Relaxed surfaces of RhCu8 (I4/mmm)

Miller indices refer to the conventional cell with roughly a = 7.7 Å, c = 3.7 Å. A slab's termination, or an adsorbate's site, needn't be the most stable one. Unless it was free, the lattice is the bulk crystal's, which may come from another functional.

A (301) slab (40 Cu and 5 Rh atoms), relaxed in r2SCAN:
45
Lattice="7.6736 0 0 3.8913 6.6138 0 0 0 22.7075" pbc="T T F"
Cu 1.3 0.743 7.199
Cu 3.904 0.737 7.21
Cu 6.441 0.737 7.204
Cu 2.615 2.991 7.21
Rh 5.201 2.974 7.21
Cu 7.751 2.97 7.227
Cu 3.902 5.177 7.204
Cu 6.491 5.174 7.227
Cu 9.037 5.168 7.227
Rh 2.589 1.481 9.256
Cu 5.171 1.478 9.297
Cu 7.679 1.488 9.255
Cu 3.896 3.708 9.297
Cu 6.448 3.687 9.303
Cu 8.988 3.702 9.283
Cu 5.177 5.863 9.255
Cu 7.749 5.87 9.283
Cu 10.29 5.884 9.253
Cu 5.096 0.01 11.339
Cu 2.593 4.388 11.339
Cu 7.704 4.406 11.338
Rh 0 0 11.354
Cu 3.861 2.208 11.369
Cu 6.404 2.219 11.354
Cu 8.972 2.226 11.369
Cu 5.16 4.395 11.354
Cu 6.468 6.604 11.369
Cu 3.816 0.744 13.425
Cu 2.576 2.912 13.425
Cu 5.117 2.926 13.405
Cu 7.669 2.906 13.41
Cu 6.394 5.136 13.41
Cu 1.275 0.729 13.455
Cu 6.388 0.75 13.453
Cu 3.886 5.125 13.453
Rh 8.976 5.133 13.451
Cu 2.528 1.446 15.48
Cu 5.074 1.44 15.481
Cu 7.663 1.436 15.504
Cu 3.814 3.643 15.481
Rh 6.364 3.64 15.497
Cu 8.95 3.623 15.497
Cu 5.124 5.876 15.504
Cu 7.661 5.877 15.497
Cu 10.265 5.87 15.508

A (110) slab (24 Cu and 3 Rh atoms), relaxed in r2SCAN:
27
Lattice="3.6429 0 0 1.8215 5.3874 0 0 0 28.7652" pbc="T T F"
Cu 0 0 7.205
Cu 1.821 1.824 7.232
Cu 3.643 3.563 7.232
Rh 1.821 0 8.958
Cu 3.643 1.82 8.994
Cu 1.821 3.567 8.994
Cu 0 0 10.811
Cu 1.821 1.802 10.799
Cu 3.643 3.585 10.799
Cu 1.821 0 12.556
Cu 3.643 1.812 12.568
Cu 1.821 3.576 12.568
Rh 0 0 14.383
Cu 1.821 1.825 14.383
Cu 3.643 3.562 14.383
Cu 1.821 0 16.209
Cu 3.643 1.812 16.198
Cu 1.821 3.576 16.198
Cu 0 0 17.954
Cu 1.821 1.802 17.966
Cu 3.643 3.585 17.966
Rh 1.821 0 19.807
Cu 3.643 1.82 19.771
Cu 1.821 3.567 19.771
Cu 1.821 1.824 21.533
Cu 3.643 3.563 21.533
Cu 0 0 21.56

A (100) slab (24 Cu and 3 Rh atoms), relaxed in r2SCAN:
27
Lattice="3.6429 0 0 0 7.6189 0 0 0 24.5401" pbc="T T F"
Cu 0 0 7.312
Cu 0 2.51 7.267
Cu 0 5.109 7.267
Cu 1.821 1.251 8.416
Rh 1.821 3.809 8.416
Cu 1.821 6.368 8.416
Cu 0 0 9.73
Cu 0 2.526 9.759
Cu 0 5.093 9.759
Cu 1.821 1.29 10.976
Cu 1.821 3.809 11.015
Cu 1.821 6.329 10.976
Rh 0 0 12.27
Cu 0 2.563 12.27
Cu 0 5.056 12.27
Cu 1.821 3.809 13.525
Cu 1.821 1.29 13.564
Cu 1.821 6.329 13.564
Cu 0 0 14.811
Cu 0 2.526 14.781
Cu 0 5.093 14.781
Cu 1.821 1.251 16.125
Rh 1.821 3.809 16.124
Cu 1.821 6.368 16.125
Cu 0 0 17.228
Cu 0 2.51 17.273
Cu 0 5.109 17.273

A (411) slab (56 Cu and 7 Rh atoms), relaxed in r2SCAN:
63
Lattice="7.6736 0 0 1.1882 8.3611 0 0 0 25.3715" pbc="T T F"
Cu 5.083 4.518 7.292
Cu 2.574 4.577 7.317
Cu 7.691 4.579 7.291
Cu 3.852 2.443 7.804
Cu 6.397 2.444 7.806
Rh 1.307 2.452 7.779
Cu 2.588 0.344 8.329
Cu 5.138 0.362 8.336
Cu 7.678 0.352 8.31
Cu 2.48 6.606 8.781
Cu 5.067 6.612 8.771
Cu 7.623 6.627 8.782
Cu 1.28 4.475 9.425
Cu 3.792 4.452 9.401
Rh 6.374 4.485 9.398
Cu 2.555 2.322 9.979
Cu 5.101 2.309 9.972
Cu 7.677 2.312 9.987
Cu 1.28 0.197 10.459
Cu 3.858 0.2 10.483
Cu 6.4 0.181 10.465
Cu 1.194 6.395 11.008
Rh 3.78 6.411 11.013
Cu 6.356 6.434 11.047
Cu 2.512 4.258 11.601
Cu 5.079 4.258 11.613
Cu 7.64 4.275 11.614
Cu 1.272 2.148 12.143
Cu 3.808 2.136 12.131
Cu 6.375 2.153 12.133
Rh 0 0 12.686
Cu 2.577 0.01 12.697
Cu 6.284 8.351 12.674
Cu 2.487 6.208 13.238
Cu 5.054 6.225 13.24
Cu 7.589 6.213 13.229
Cu 1.222 4.086 13.758
Cu 3.783 4.104 13.758
Cu 6.35 4.103 13.771
Cu 2.506 1.928 14.325
Rh 5.082 1.95 14.359
Cu 7.668 1.966 14.363
Cu 2.462 8.18 14.907
Cu 5.004 8.161 14.889
Cu 7.582 8.165 14.913
Cu 1.184 6.049 15.384
Cu 6.306 6.039 15.393
Cu 3.76 6.052 15.399
Cu 7.582 3.886 15.947
Rh 2.488 3.876 15.974
Cu 5.07 3.909 15.97
Cu 1.239 1.734 16.589
Cu 3.795 1.749 16.6
Cu 6.382 1.755 16.591
Cu 3.724 8 17.035
Cu 6.274 8.017 17.042
Cu 1.184 8.009 17.062
Cu 2.464 5.917 17.565
Cu 5.01 5.918 17.568
Rh 7.554 5.909 17.593
Cu 1.171 3.782 18.08
Cu 3.778 3.843 18.079
Cu 6.288 3.784 18.055
